Relaxed structures from a DFT study of an O vacancy holding one H in amorphous InGaZnO4 of low density (4.75 g/cm³)

They can include metastable forms and reference structures, such as a clean host or a free molecule. Learned potentials proposed many of the starting structures, and made any amorphous part.

A periodic cell (24 Ga, 1 H, 24 In, 95 O and 24 Zn atoms, charge +1), relaxed in r2SCAN:
168
Lattice="13.6523 0 0 0 13.6523 0 0 0 13.6523" pbc="T T T"
Zn 3.262 5.088 0.089
O 10.802 12.578 0.113
In 5.542 2.728 0.185
In 12.963 12.859 0.246
Zn 7.626 5.306 0.282
In 10.893 10.351 0.28
O 5.54 0.692 0.432
O 8.562 9.917 0.422
O 12.966 10.787 0.53
In 1.829 2.151 0.633
O 9.515 4.949 0.673
O 1.753 6.186 0.769
Zn 9.108 13.359 0.752
O 7.668 7.217 1.044
Ga 7.066 10.803 1.018
Ga 0.288 5.112 1.129
O 3.64 3.249 1.216
In 5.366 7.733 1.163
O 6.647 4.026 1.377
O 10.884 8.662 1.395
O 3.428 8.615 1.489
O 0.67 3.46 1.814
O 7.554 12.339 1.843
Ga 1.93 7.62 1.929
Zn 9.195 7.988 2.127
O 6.042 9.719 2.119
Zn 5.617 13.375 2.073
O 0.398 8.645 2.175
Ga 0.126 10.554 2.203
O 0.186 12.672 2.228
O 4.061 12.353 2.324
Ga 9.584 4.981 2.526
In 4.012 10.3 2.549
O 9.594 0.257 2.561
O 13.251 5.911 2.628
O 2.07 1.404 2.706
In 12.229 7.713 2.676
O 1.892 10.783 2.935
In 2.167 13.005 2.904
O 10.425 6.561 2.966
Zn 10.568 1.74 3.128
Ga 6.487 4.48 3.136
O 10.491 3.57 3.182
O 5.516 7.296 3.205
In 3.417 3.096 3.344
Ga 8.194 13.101 3.419
O 6.692 0.507 3.472
O 8.028 5.404 3.539
O 2.384 6.649 3.489
O 12.461 10.763 3.529
In 0.269 2.327 3.591
O 12.275 1.048 3.71
O 4.723 4.742 3.66
Zn 6.818 8.626 3.72
Zn 12.378 12.717 3.707
O 8.686 8.561 3.911
Ga 4.136 6.466 4.071
In 0.763 5.491 4.309
O 6.988 3.248 4.503
O 1.915 3.691 4.617
O 4.356 1.846 4.744
O 3.836 10.042 4.675
Ga 6.218 1.643 4.76
Ga 2.122 10.712 4.82
O 13.086 3.852 4.891
O 12.079 7.824 4.859
Zn 11.19 4.028 4.971
In 10.005 7.262 4.958
O 8.455 12.22 4.962
O 2.191 12.568 4.984
Zn 12.583 9.804 5.138
O 6.408 9.36 5.566
O 11.567 12.762 5.572
O 0.539 1.254 5.713
In 7.989 4.684 5.71
O 4.065 7.221 5.737
O 0.918 9.773 5.71
O 9.986 5.3 5.794
Ga 4.603 9.015 6.009
O 10.728 2.46 6.05
Zn 7.746 10.736 6.126
In 12.146 1.027 6.165
O 0.743 6.209 6.231
Ga 9.88 12.453 6.158
Zn 0.806 3.256 6.266
Ga 1.595 13.526 6.438
O 6.062 0.893 6.452
Zn 7.37 7.95 6.532
Ga 4.318 1.664 6.61
O 6.839 6.093 6.71
O 9.279 7.966 6.772
In 12.894 7.447 7
O 12.24 9.479 7.008
O 9.544 10.895 7.035
In 2.436 7.228 7.148
O 9.322 0.194 7.286
O 2.86 0.911 7.343
O 8.145 3.416 7.394
O 4.968 3.064 7.575
Zn 10.054 3.336 7.601
O 3.632 9.048 7.579
O 6.78 11.704 7.602
O 0.816 12.339 7.565
In 0.645 10.192 7.772
In 7.346 13.644 7.776
O 0.666 3.158 8.128
O 0.872 8.159 8.154
O 12.253 0.854 8.319
Ga 6.665 2.973 8.345
O 6.579 8.481 8.274
O 2.829 5.647 8.389
O 11.501 6.651 8.437
Ga 9.836 7.482 8.412
In 11.124 10.513 8.433
Zn 4.134 4.358 8.784
In 6.591 6.385 8.779
Zn 10.399 0.428 8.869
Zn 1.958 1.758 8.894
O 11.241 3.728 9.001
Zn 1.308 4.76 9.069
In 6.777 10.362 9.115
Zn 4.515 8.616 9.241
O 7.127 1.425 9.303
Zn 12.762 2.516 9.254
O 13.096 10.754 9.335
O 6.119 4.397 9.448
O 8.638 6.427 9.369
O 10.034 9.026 9.411
In 13.275 12.812 9.383
O 10.949 12.305 9.48
O 2.833 3.259 9.819
Ga 11.698 5.324 9.751
O 1.071 0.506 10.018
O 5.057 6.962 10.09
O 5.003 10.21 10.194
O 13.488 5.256 10.289
O 9.937 0.826 10.709
O 7.78 10.443 10.897
Ga 9.381 9.589 11.021
O 13.32 2.616 11.161
Ga 8.933 6.282 11.172
In 8.072 1.351 11.263
Zn 6.279 4.169 11.343
O 10.607 5.531 11.303
H 5.81 13.529 11.316
Ga 3.003 3.024 11.597
In 10.748 12.693 11.556
Ga 0.505 1.021 11.733
O 12.845 13.15 11.673
Ga 0.113 4.264 11.842
Zn 5.429 6.874 11.909
Zn 5.845 10.25 11.862
O 10.608 10.587 11.894
O 7.371 5.738 11.999
O 9.097 7.977 11.957
O 4.572 3.721 12.233
O 2.39 1.474 12.345
O 7.158 2.789 12.337
O 1.813 4.136 12.585
Ga 6.247 13.218 12.789
O 8.111 13.532 12.788
O 6.111 8.561 12.857
Zn 10.96 5.104 13.183
O 12.825 4.936 13.302
Ga 7.905 8.367 13.282
O 5.959 11.471 13.344
O 0.183 1.026 13.623
O 4.819 6.184 13.571

A periodic cell (24 Ga, 1 H, 24 In, 95 O and 24 Zn atoms, charge +1), relaxed in HSE06:
168
Lattice="13.6523 0 0 0 13.6523 0 0 0 13.6523" pbc="T T T"
Zn 3.242 5.107 0.083
O 10.815 12.563 0.103
In 5.536 2.729 0.182
In 12.975 12.842 0.237
Zn 7.637 5.309 0.291
In 10.909 10.337 0.272
O 5.513 0.705 0.443
O 8.548 9.919 0.431
O 12.968 10.782 0.528
In 1.833 2.138 0.648
O 9.521 4.938 0.682
Zn 9.111 13.345 0.736
O 1.727 6.193 0.767
O 7.666 7.222 1.036
Ga 7.051 10.805 1.016
Ga 0.278 5.107 1.133
O 3.631 3.238 1.226
In 5.345 7.748 1.155
O 6.633 4.022 1.368
O 10.888 8.673 1.409
O 3.412 8.626 1.492
O 0.654 3.446 1.795
O 7.536 12.334 1.848
Ga 1.916 7.624 1.924
Zn 9.195 7.986 2.132
O 6.02 9.726 2.112
Zn 5.602 13.375 2.08
O 0.384 8.643 2.181
Ga 0.122 10.553 2.206
O 0.2 12.659 2.208
O 4.041 12.349 2.322
O 9.572 0.267 2.54
Ga 9.587 4.975 2.532
In 3.997 10.304 2.548
O 13.255 5.913 2.634
O 2.063 1.401 2.712
In 12.224 7.704 2.68
O 1.887 10.781 2.942
In 2.158 13.005 2.898
O 10.425 6.556 2.966
Zn 10.596 1.727 3.08
Ga 6.485 4.464 3.129
O 10.479 3.555 3.179
O 5.495 7.306 3.185
In 3.418 3.095 3.346
Ga 8.187 13.106 3.408
O 6.683 0.504 3.479
O 8.024 5.383 3.531
O 2.38 6.635 3.468
O 12.474 10.78 3.537
In 0.27 2.341 3.584
O 12.298 1.056 3.674
O 4.724 4.74 3.651
Zn 6.802 8.632 3.716
Zn 12.392 12.73 3.707
O 8.669 8.525 3.919
Ga 4.13 6.462 4.05
In 0.767 5.491 4.309
O 6.98 3.252 4.512
O 1.908 3.689 4.595
O 3.836 10.053 4.672
Ga 6.216 1.645 4.761
O 4.361 1.864 4.752
Ga 2.125 10.724 4.819
O 13.094 3.858 4.885
O 12.062 7.834 4.853
Zn 11.185 4.003 4.962
In 10.005 7.254 4.957
O 8.464 12.231 4.951
O 2.185 12.578 4.974
Zn 12.596 9.795 5.135
O 6.405 9.357 5.573
O 11.557 12.799 5.565
O 0.526 1.243 5.729
In 7.973 4.693 5.711
O 4.043 7.225 5.709
O 0.923 9.803 5.72
O 9.968 5.289 5.769
Ga 4.598 9.008 5.993
O 10.774 2.469 6.095
Zn 7.742 10.761 6.123
In 12.154 1.021 6.205
O 0.739 6.247 6.206
Ga 9.88 12.46 6.153
Zn 0.791 3.24 6.262
O 6.063 0.879 6.444
Ga 1.602 13.524 6.439
Zn 7.379 7.957 6.549
Ga 4.329 1.657 6.615
O 6.843 6.098 6.726
O 9.29 7.946 6.773
In 12.906 7.459 7.012
O 12.252 9.474 7.016
O 9.57 10.896 7.016
In 2.442 7.219 7.144
O 9.317 0.178 7.303
O 2.866 0.911 7.336
O 8.145 3.431 7.392
O 4.983 3.045 7.586
Zn 10.056 3.379 7.603
O 3.646 9.021 7.569
O 6.808 11.717 7.624
O 0.842 12.337 7.574
In 7.344 0.005 7.776
In 0.652 10.194 7.774
O 0.672 3.147 8.131
O 0.89 8.168 8.14
O 12.262 0.838 8.347
O 6.598 8.491 8.292
Ga 6.678 2.983 8.355
O 2.827 5.632 8.363
O 11.51 6.655 8.437
Ga 9.846 7.49 8.416
In 11.134 10.51 8.427
Zn 4.138 4.349 8.778
In 6.601 6.398 8.786
Zn 10.405 0.393 8.884
Zn 1.971 1.748 8.905
O 11.241 3.743 9.018
Zn 1.319 4.743 9.077
In 6.752 10.37 9.118
Zn 4.506 8.621 9.249
O 7.141 1.427 9.3
Zn 12.758 2.523 9.261
O 13.111 10.762 9.322
O 6.129 4.407 9.445
O 8.641 6.445 9.374
O 10.054 9.031 9.413
In 13.305 12.805 9.391
O 10.968 12.279 9.489
O 2.844 3.255 9.825
Ga 11.705 5.337 9.76
O 1.089 0.493 10.035
O 5.067 6.965 10.084
O 4.989 10.222 10.192
O 13.491 5.252 10.295
O 9.919 0.777 10.727
O 7.772 10.433 10.878
Ga 9.373 9.59 11.012
O 13.337 2.613 11.171
Ga 8.928 6.293 11.174
In 8.067 1.327 11.269
Zn 6.296 4.157 11.34
O 10.602 5.547 11.302
H 5.786 13.55 11.323
Ga 3.012 3.038 11.605
In 10.781 12.672 11.553
Ga 0.521 1.02 11.74
O 12.859 13.139 11.677
Ga 0.119 4.265 11.847
Zn 5.426 6.886 11.91
Zn 5.831 10.257 11.864
O 10.592 10.579 11.905
O 7.376 5.732 12
O 9.077 7.987 11.953
O 4.585 3.717 12.237
O 7.155 2.764 12.325
O 2.393 1.5 12.361
O 1.825 4.165 12.559
Ga 6.219 13.231 12.804
O 8.075 13.539 12.801
O 6.106 8.57 12.861
Zn 10.955 5.088 13.173
O 12.823 4.92 13.305
Ga 7.897 8.377 13.286
O 5.945 11.479 13.344
O 0.21 0.993 13.623
O 4.787 6.215 13.567

A periodic cell (24 Ga, 24 In, 96 O and 24 Zn atoms), relaxed in r2SCAN:
168
Lattice="13.6523 0 0 0 13.6523 0 0 0 13.6523" pbc="T T T"
In 5.569 2.645 0.103
Zn 3.279 5.05 0.1
O 10.882 12.52 0.205
O 5.588 0.586 0.309
Zn 7.639 5.244 0.26
In 10.945 10.304 0.265
In 13.024 12.795 0.258
O 8.605 9.815 0.536
O 13.034 10.724 0.544
O 9.539 4.93 0.64
In 1.845 2.087 0.658
O 1.794 6.147 0.84
Zn 9.222 13.336 0.902
Ga 0.297 5.097 1.145
O 7.693 7.135 1.074
Ga 7.125 10.732 1.113
O 3.667 3.181 1.186
O 6.643 3.956 1.33
In 5.407 7.657 1.284
O 10.95 8.592 1.348
O 3.485 8.578 1.591
O 0.704 3.439 1.81
O 7.6 12.276 1.931
Ga 1.983 7.585 2.001
Zn 5.628 13.32 1.996
Zn 9.236 7.974 2.112
O 0.447 8.613 2.213
O 6.074 9.683 2.199
Ga 0.192 10.519 2.244
O 0.265 12.605 2.24
O 4.107 12.294 2.393
Ga 9.617 4.977 2.489
O 9.622 0.202 2.725
O 2.079 1.363 2.72
O 13.286 5.888 2.663
In 12.264 7.696 2.695
In 4.071 10.235 2.721
O 10.46 6.542 2.974
In 2.222 12.959 2.982
Ga 6.473 4.476 3.072
O 1.947 10.729 3.051
Zn 10.57 1.728 3.247
O 10.513 3.562 3.159
In 3.407 3.142 3.305
O 5.572 7.327 3.349
O 6.676 0.55 3.366
O 8.037 5.381 3.465
O 12.489 10.733 3.535
Ga 8.145 13.095 3.513
In 0.289 2.309 3.596
O 4.715 4.796 3.612
O 2.423 6.661 3.59
O 12.314 1.016 3.693
Zn 12.405 12.69 3.688
Zn 6.863 8.726 3.813
O 8.739 8.555 3.881
Ga 4.179 6.512 4.208
O 6.957 3.268 4.448
In 0.791 5.495 4.361
O 1.927 3.679 4.628
Ga 6.16 1.672 4.651
O 4.307 1.866 4.691
O 3.906 9.969 4.846
O 13.109 3.84 4.895
Zn 11.222 4.07 4.93
O 12.094 7.839 4.874
Ga 2.204 10.654 4.945
In 10.026 7.298 4.966
O 2.247 12.531 5.059
Zn 12.617 9.834 5.185
O 8.336 12.37 5.153
In 8.001 4.733 5.613
O 6.492 9.537 5.58
O 11.594 12.729 5.55
O 0.545 1.223 5.738
O 10.011 5.324 5.758
O 0.919 9.764 5.781
O 4.077 7.236 5.892
O 10.756 2.459 5.957
In 12.142 0.997 6.177
Ga 9.912 12.441 6.163
O 6.026 0.902 6.326
Zn 0.804 3.218 6.274
O 0.73 6.215 6.28
Ga 4.73 9.007 6.325
Zn 7.361 8.006 6.489
Zn 7.693 10.805 6.471
Ga 1.612 13.508 6.481
Ga 4.313 1.697 6.564
O 6.878 6.125 6.644
O 9.252 8.02 6.776
In 12.859 7.458 7.023
O 12.23 9.488 7.037
O 9.566 10.94 7.111
In 2.403 7.279 7.232
O 9.49 0.263 7.261
O 2.878 0.939 7.346
O 8.16 3.442 7.259
O 4.97 3.135 7.473
Zn 10.063 3.336 7.51
In 7.483 0.236 7.572
O 0.862 12.324 7.629
O 3.376 9.212 7.669
O 5.969 8.478 7.864
In 0.763 10.15 7.858
O 6.834 11.965 7.851
O 0.668 3.165 8.139
O 12.289 0.85 8.322
Ga 6.673 3.141 8.255
O 0.785 8.099 8.251
O 11.419 6.647 8.421
Ga 9.781 7.534 8.424
O 2.816 5.683 8.464
In 11.168 10.511 8.497
Zn 4.079 4.327 8.729
In 6.396 6.534 8.68
Zn 10.448 0.417 8.92
Zn 1.949 1.741 8.907
O 11.227 3.714 8.941
O 7.19 1.604 9.13
Zn 1.265 4.794 9.053
Zn 12.758 2.52 9.254
O 8.466 6.583 9.338
Zn 4.563 8.922 9.266
O 6.059 4.514 9.385
O 13.159 10.723 9.379
In 13.283 12.786 9.429
O 10.053 9.038 9.462
O 11.022 12.305 9.544
Ga 11.642 5.315 9.715
O 2.849 3.223 9.803
In 6.399 11.586 9.781
O 1.057 0.51 10.05
O 5.141 7.242 10.189
O 13.429 5.251 10.273
O 4.799 10.451 10.399
O 9.864 0.795 10.704
O 7.592 10.329 10.933
Ga 9.245 9.615 10.998
O 6.388 13.272 11.018
In 7.907 1.176 11.131
Ga 8.84 6.309 11.114
O 13.292 2.627 11.177
O 10.523 5.541 11.239
Zn 6.279 4.128 11.267
Ga 2.992 3.047 11.588
In 10.682 12.732 11.637
O 12.818 13.155 11.708
Ga 0.474 1.031 11.755
Ga 0.101 4.284 11.837
O 9.047 7.979 11.947
O 10.458 10.624 11.92
O 7.343 5.684 11.995
Zn 5.409 6.821 11.968
Zn 5.759 10.044 11.976
O 7.105 2.699 12.224
O 4.569 3.734 12.218
O 2.366 1.505 12.345
O 1.816 4.197 12.531
Ga 6.501 13.054 12.852
O 8.314 13.512 12.911
O 6.107 8.482 12.992
Zn 10.949 5.132 13.111
O 12.823 4.96 13.307
Ga 7.919 8.31 13.333
O 6.038 11.37 13.412
O 0.188 0.993 13.65
O 4.833 6.146 13.644

A periodic cell (24 Ga, 1 H, 24 In, 95 O and 24 Zn atoms, net moment 1 μB), relaxed in r2SCAN:
168
Lattice="13.6523 0 0 0 13.6523 0 0 0 13.6523" pbc="T T T"
O 0.63 0.501 0.087
Zn 7.835 5.118 0.146
In 11.008 9.6 0.184
O 6.132 0.527 0.271
O 1.744 6.494 0.535
In 12.745 12.853 0.481
O 9.718 5.059 0.583
O 11.485 7.678 0.606
O 12.647 10.757 0.645
In 2.069 1.85 0.733
O 8.858 9.566 0.772
O 7.505 6.998 1.009
In 5.356 7.813 1.049
O 6.686 3.929 1.139
Ga 0.614 5.158 1.137
Ga 7.454 10.745 1.195
Zn 9.36 13.453 1.251
O 1.81 3.779 1.438
O 3.494 8.771 1.393
O 4.131 2.028 1.465
O 11.225 13.576 1.705
Zn 5.011 0.181 1.818
Ga 2.029 7.737 1.852
O 0.436 8.579 2.02
O 6.09 9.851 2.094
O 3.721 12.464 2.053
O 8.218 12.044 2.169
Ga 13.589 10.378 2.281
Ga 9.831 4.912 2.389
In 3.997 10.455 2.477
O 13.53 12.348 2.547
O 13.389 5.759 2.64
In 12.287 7.586 2.608
Zn 8.399 7.192 2.685
O 1.679 1.327 2.814
O 8.932 0.885 2.856
Zn 10.658 1.643 2.907
Ga 6.486 4.35 2.889
O 1.794 10.718 2.929
In 1.874 12.936 2.948
O 10.391 6.599 3.014
In 3.311 3.227 3.096
O 10.684 3.526 3.106
O 5.528 7.401 3.108
O 4.729 4.801 3.324
O 8.087 5.244 3.301
O 12.127 9.742 3.305
O 6.176 0.257 3.378
O 2.423 6.694 3.371
Zn 11.954 12.952 3.506
Ga 7.874 13.219 3.553
Zn 6.657 8.921 3.778
Ga 4.171 6.504 3.956
O 12.177 1.221 4.072
In 0.371 2.277 4.197
O 6.856 3.191 4.317
O 8.44 8.165 4.285
O 1.877 3.747 4.417
In 0.828 5.563 4.432
Ga 5.928 1.631 4.52
O 3.792 10.036 4.586
O 4.111 1.974 4.659
Ga 2.088 10.673 4.789
Zn 11.165 3.874 4.924
O 12.277 7.435 5.03
O 2.116 12.541 5.029
O 13.079 4.031 5.097
In 10.188 7.107 5.096
Zn 12.573 9.525 5.121
O 11.317 12.52 5.34
O 8.089 12.627 5.27
In 7.878 4.683 5.526
O 6.3 9.403 5.564
O 4.032 7.17 5.676
O 0.853 9.79 5.693
O 9.921 5.108 5.787
Ga 4.598 8.97 5.909
O 0.34 1.159 6.033
Ga 9.669 12.194 6.118
In 11.867 0.735 6.259
O 5.907 0.989 6.265
Zn 7.613 8.212 6.332
O 0.973 6.194 6.378
Ga 4.174 1.793 6.516
O 11.316 2.704 6.537
Ga 1.558 13.495 6.513
O 6.996 6.242 6.551
O 9.516 7.985 6.829
Zn 13.268 3.324 6.857
O 12.275 9.431 7.033
O 9.544 0.183 7.134
In 13.053 7.375 7.094
In 7.428 0.011 7.209
O 8.144 3.41 7.186
O 4.935 3.239 7.335
In 2.612 7.223 7.33
O 2.847 0.898 7.381
O 9.458 10.919 7.399
Zn 10.006 3.632 7.634
O 3.833 9.046 7.588
O 0.88 12.303 7.704
In 0.657 10.192 7.774
Ga 6.617 3.023 8.104
O 0.993 8.213 8.211
O 6.997 8.65 8.244
O 6.696 12.015 8.183
O 11.61 6.533 8.415
O 12.223 0.738 8.45
O 0.482 3.107 8.474
Ga 9.998 7.462 8.461
Zn 7.825 10.414 8.48
In 11.209 10.457 8.511
In 6.818 6.467 8.598
Zn 4.17 4.355 8.729
O 2.861 5.682 8.659
Zn 10.333 0.248 8.854
O 7.031 1.405 8.894
Zn 1.851 1.668 8.963
Zn 5.153 8.89 9.051
O 11.095 3.733 9.206
Zn 1.335 4.728 9.195
In 4.91 12.066 9.189
O 6.189 4.437 9.297
O 8.808 6.351 9.363
O 13.144 10.705 9.406
Zn 12.528 2.415 9.54
In 13.22 12.757 9.482
O 10.325 8.903 9.574
O 10.972 12.215 9.644
O 3.032 3.037 9.692
Ga 11.708 5.329 9.853
O 5.375 7.141 9.925
O 1 0.396 10.213
O 13.467 5.241 10.347
O 4.994 10.37 10.316
O 7.979 10.496 10.495
O 9.775 0.818 10.57
In 7.875 1.356 10.791
Ga 9.441 9.598 11.021
Zn 6.302 4.221 11.213
Ga 9.048 6.289 11.185
H 6.812 13.415 11.312
O 13.274 2.563 11.406
O 10.773 5.754 11.419
Ga 3.07 3.138 11.494
Zn 6.388 10.257 11.634
In 10.493 12.746 11.633
Zn 5.686 7.033 11.747
Ga 0.494 0.973 11.91
Ga 0.117 4.282 11.9
O 7.466 5.705 11.94
O 1.962 4.554 11.989
O 9.153 8 11.996
O 12.494 13.263 12.026
O 7.206 2.731 12.077
O 10.473 10.636 12.133
O 4.662 3.691 12.213
O 2.347 1.702 12.331
O 6.354 8.636 12.801
Ga 7.142 13.075 12.905
O 8.973 13.294 13.044
Zn 3.063 5.692 13.066
O 4.743 6.432 13.281
O 6.687 11.36 13.27
Zn 11.293 5.921 13.368
Ga 8.051 8.238 13.432
O 12.998 4.879 13.455
In 5.696 2.533 13.632

A periodic cell (24 Ga, 1 H, 24 In, 95 O and 24 Zn atoms, net moment 1 μB), relaxed in HSE06:
168
Lattice="13.6523 0 0 0 13.6523 0 0 0 13.6523" pbc="T T T"
O 0.662 0.469 0.097
Zn 7.841 5.117 0.149
In 11.014 9.607 0.172
O 6.117 0.531 0.262
O 1.714 6.497 0.535
In 12.755 12.861 0.509
O 9.722 5.061 0.592
O 11.483 7.695 0.604
In 2.062 1.847 0.742
O 12.63 10.77 0.657
O 8.858 9.576 0.763
O 7.5 7.004 1
In 5.344 7.82 1.03
O 6.685 3.921 1.138
Ga 0.604 5.152 1.145
Ga 7.45 10.745 1.197
Zn 9.377 13.435 1.272
O 3.486 8.774 1.389
O 4.121 2.033 1.463
O 1.778 3.761 1.451
O 11.242 13.586 1.718
Zn 5.008 0.182 1.825
Ga 2.019 7.74 1.844
O 0.43 8.582 2.014
O 6.08 9.854 2.086
O 3.722 12.453 2.063
O 8.205 12.042 2.175
Ga 13.581 10.375 2.279
Ga 9.839 4.911 2.395
In 3.989 10.449 2.471
O 13.392 5.777 2.647
In 12.283 7.594 2.602
O 13.536 12.339 2.561
Zn 8.406 7.174 2.675
O 1.676 1.306 2.814
O 8.953 0.867 2.877
Zn 10.672 1.652 2.897
Ga 6.493 4.344 2.887
O 1.79 10.716 2.925
In 1.878 12.924 2.942
O 10.398 6.6 3.011
In 3.321 3.224 3.091
O 10.695 3.53 3.103
O 5.512 7.397 3.075
O 4.734 4.792 3.313
O 8.092 5.233 3.292
O 2.424 6.679 3.344
O 12.131 9.729 3.304
O 6.191 0.278 3.376
Zn 11.966 12.966 3.52
Ga 7.878 13.216 3.562
Zn 6.646 8.909 3.767
Ga 4.168 6.496 3.931
O 12.193 1.232 4.078
In 0.39 2.263 4.197
O 6.857 3.205 4.328
O 8.43 8.152 4.273
O 1.884 3.736 4.396
In 0.844 5.545 4.418
Ga 5.937 1.641 4.524
O 3.781 10.027 4.572
O 4.125 1.989 4.663
Ga 2.086 10.676 4.778
Zn 11.187 3.88 4.921
O 12.241 7.453 5.049
O 2.128 12.539 5.018
O 13.105 4.013 5.092
In 10.171 7.11 5.089
Zn 12.573 9.519 5.127
O 8.096 12.629 5.279
O 11.311 12.553 5.363
In 7.883 4.682 5.534
O 6.277 9.379 5.55
O 4.012 7.158 5.647
O 0.845 9.82 5.691
O 9.916 5.109 5.752
Ga 4.577 8.952 5.893
O 0.358 1.144 6.025
Ga 9.668 12.215 6.142
In 11.892 0.746 6.253
O 5.912 0.982 6.258
O 0.956 6.226 6.335
Zn 7.597 8.202 6.327
Ga 4.185 1.785 6.516
O 11.327 2.701 6.534
Ga 1.58 13.486 6.506
O 6.996 6.224 6.562
O 9.505 7.97 6.825
Zn 13.28 3.314 6.855
O 12.278 9.437 7.049
In 13.042 7.38 7.087
In 7.415 0.012 7.217
O 9.51 0.186 7.165
O 8.145 3.418 7.192
O 4.941 3.22 7.346
In 2.599 7.206 7.309
O 2.858 0.891 7.379
O 9.483 10.94 7.425
Zn 10.01 3.606 7.636
O 3.816 9.012 7.567
O 0.917 12.289 7.698
In 0.661 10.179 7.768
Ga 6.622 3.034 8.113
O 0.989 8.204 8.185
O 6.983 8.66 8.233
O 6.679 12.029 8.189
O 12.232 0.729 8.433
O 11.611 6.545 8.421
O 0.486 3.1 8.479
Ga 9.999 7.474 8.459
Zn 7.823 10.421 8.482
In 11.226 10.459 8.531
O 2.85 5.665 8.62
In 6.819 6.484 8.598
Zn 4.168 4.345 8.727
Zn 10.351 0.221 8.861
O 7.027 1.415 8.899
Zn 1.86 1.665 8.973
Zn 5.132 8.897 9.04
O 11.101 3.739 9.207
Zn 1.344 4.714 9.226
O 6.19 4.447 9.294
In 4.947 12.111 9.26
O 8.8 6.38 9.364
O 13.17 10.713 9.393
In 13.251 12.755 9.435
Zn 12.536 2.419 9.546
O 10.321 8.916 9.572
O 3.022 3.045 9.711
O 11.025 12.216 9.667
Ga 11.706 5.336 9.854
O 5.382 7.148 9.916
O 0.983 0.39 10.226
O 4.977 10.383 10.317
O 13.458 5.228 10.358
O 7.972 10.488 10.5
O 9.752 0.783 10.57
In 7.868 1.341 10.786
Ga 9.436 9.6 11.022
Zn 6.318 4.203 11.209
Ga 9.04 6.299 11.181
H 6.815 13.416 11.319
O 13.271 2.554 11.422
O 10.761 5.764 11.411
Ga 3.07 3.138 11.512
Zn 6.377 10.267 11.641
In 10.509 12.751 11.644
Zn 5.694 7.052 11.74
Ga 0.477 0.959 11.928
Ga 0.112 4.273 11.91
O 7.467 5.7 11.937
O 1.958 4.56 11.974
O 9.137 8.005 11.993
O 7.215 2.711 12.072
O 10.47 10.636 12.13
O 12.471 13.292 12.094
O 4.677 3.659 12.206
O 2.326 1.718 12.345
O 6.356 8.644 12.809
Ga 7.157 13.083 12.928
Zn 3.02 5.756 13.025
O 8.984 13.281 13.06
O 4.708 6.47 13.255
O 6.689 11.372 13.276
Zn 11.292 5.925 13.364
Ga 8.05 8.247 13.435
O 12.996 4.873 13.46
In 5.703 2.53 13.631
